Relaxed surfaces of Mo3LaBa3O12 (P-1)

Miller indices refer to the conventional cell with roughly a = 5.8 Å, b = 9.9 Å, c = 9.9 Å, alpha = 110.0°, beta = 89.2°, gamma = 90.3°. A slab's termination, or an adsorbate's site, needn't be the most stable one. Unless it was free, the lattice is the bulk crystal's, which may come from another functional.

A (001) slab (24 Ba, 8 La, 24 Mo and 96 O atoms), relaxed in r2SCAN+U:
152
Lattice="11.4267 0 0 -5.6555 9.9474 0 0 0 32.5083" pbc="T T F"
O 3.007 3.066 8.025
Ba 5.774 3.356 8.006
O 5.893 8.04 8.025
Ba -2.767 8.33 8.006
O 8.787 3.194 8.081
Ba 0.116 3.318 8.13
O 0.246 8.168 8.081
Ba 3.001 8.292 8.13
O 9.841 0.703 8.248
O 1.3 5.677 8.248
O 1.582 0.796 8.391
O 7.079 1.058 8.427
O 4.468 5.769 8.391
O -1.462 6.032 8.427
O 4.24 0.573 8.474
O 7.125 5.546 8.473
Mo 8.636 1.731 9.105
Mo 0.095 6.705 9.105
Mo 2.962 1.686 9.164
Mo 5.848 6.66 9.164
O 4.48 2.543 10.212
O -4.061 7.517 10.212
O -1.342 2.44 10.323
O 1.544 7.414 10.323
Ba 0.081 0.025 10.431
La 5.767 0.035 10.404
O 1.66 2.634 10.384
O 7.442 2.862 10.393
La -2.774 5.009 10.404
Ba 2.966 4.999 10.431
O 4.546 7.608 10.384
O -1.1 7.836 10.393
O 8.377 0.121 10.477
O -0.164 5.094 10.477
O 2.968 0.334 10.818
O 5.854 5.307 10.817
Mo 0.08 3.332 11.609
Mo 5.797 3.353 11.609
Mo -2.744 8.327 11.609
Mo 2.966 8.305 11.609
O 5.705 1.409 12.45
O -2.836 6.383 12.45
O 0.304 1.53 12.714
Ba 8.622 1.666 12.748
O -1.53 4.077 12.738
O 3.189 6.504 12.714
Ba 0.081 6.639 12.748
O 1.356 9.05 12.738
La 2.957 1.68 12.844
O 4.159 3.853 12.799
O 1.516 4.217 12.842
La 5.842 6.654 12.844
O -4.383 8.826 12.799
O 4.402 9.191 12.843
O 7.129 4.164 12.968
O -1.412 9.138 12.968
Mo -2.791 4.959 14.013
Mo 2.948 4.954 14.043
Mo -5.593 9.928 14.043
Mo 0.095 9.933 14.013
O 1.586 0.68 14.824
O 7.146 0.844 14.833
O 4.445 1.03 14.82
O 4.471 5.654 14.824
O -1.395 5.818 14.833
O 7.331 6.004 14.82
O 10.23 0.93 14.937
O 1.689 5.903 14.937
O 2.829 3.417 15.031
O 5.714 8.391 15.031
O 8.634 3.49 15.056
O 0.093 8.464 15.056
Ba 5.812 3.329 15.326
Ba 0.078 3.367 15.32
Ba -2.729 8.302 15.326
Ba 2.964 8.341 15.32
Ba 2.975 1.685 17.188
Ba 8.667 1.724 17.182
Ba 0.126 6.697 17.182
Ba 5.861 6.659 17.188
O 0.224 1.635 17.477
O 5.845 1.562 17.453
O -2.696 6.536 17.453
O 3.11 6.609 17.477
O 4.249 4.123 17.571
O -4.292 9.096 17.571
O -1.393 4.023 17.689
O 7.334 4.208 17.675
O 1.467 4.372 17.684
O 1.493 8.996 17.689
O -1.207 9.182 17.675
O 4.353 9.346 17.684
Mo 0.105 0.098 18.465
Mo 5.844 0.093 18.495
Mo -2.697 5.067 18.495
Mo 2.99 5.072 18.465
O 7.351 0.888 19.54
O -1.19 5.862 19.54
O 1.536 0.836 19.666
O 10.321 1.2 19.709
La 0.096 3.372 19.664
O 4.422 5.809 19.666
O 1.78 6.173 19.709
La 2.982 8.346 19.664
O 4.582 0.976 19.77
Ba 5.858 3.387 19.76
O 2.749 3.522 19.794
O 7.468 5.949 19.77
Ba -2.683 8.36 19.76
O 5.635 8.496 19.794
O 8.774 3.644 20.058
O 0.233 8.617 20.058
Mo 2.973 1.721 20.899
Mo 8.682 1.699 20.899
Mo 0.141 6.673 20.899
Mo 5.858 6.694 20.899
O 0.085 4.719 21.691
O 2.97 9.692 21.691
O 6.102 4.932 22.031
O -2.439 9.905 22.031
La 5.827 0.043 22.104
Ba 0.087 0.054 22.077
O 7.038 2.19 22.115
O 1.393 2.418 22.124
La -2.714 5.017 22.104
Ba 2.972 5.028 22.077
O -1.503 7.164 22.115
O 4.278 7.392 22.124
O 4.395 2.612 22.185
O -4.146 7.586 22.185
O -1.428 2.509 22.296
O 1.458 7.483 22.296
Mo 0.091 3.366 23.344
Mo 2.976 8.34 23.344
Mo 5.844 3.321 23.403
Mo -2.697 8.295 23.403
O -1.187 4.48 24.035
O 1.699 9.453 24.035
O 7.4 3.994 24.082
O 1.471 4.257 24.117
O -1.141 8.968 24.082
O 4.356 9.23 24.117
O 4.638 4.349 24.26
O -3.903 9.323 24.26
Ba 2.937 1.734 24.379
O 5.692 1.858 24.428
Ba 5.823 6.708 24.378
O -2.849 6.832 24.428
Ba 8.706 1.696 24.502
O 0.046 1.986 24.484
Ba 0.165 6.67 24.502
O 2.931 6.96 24.484
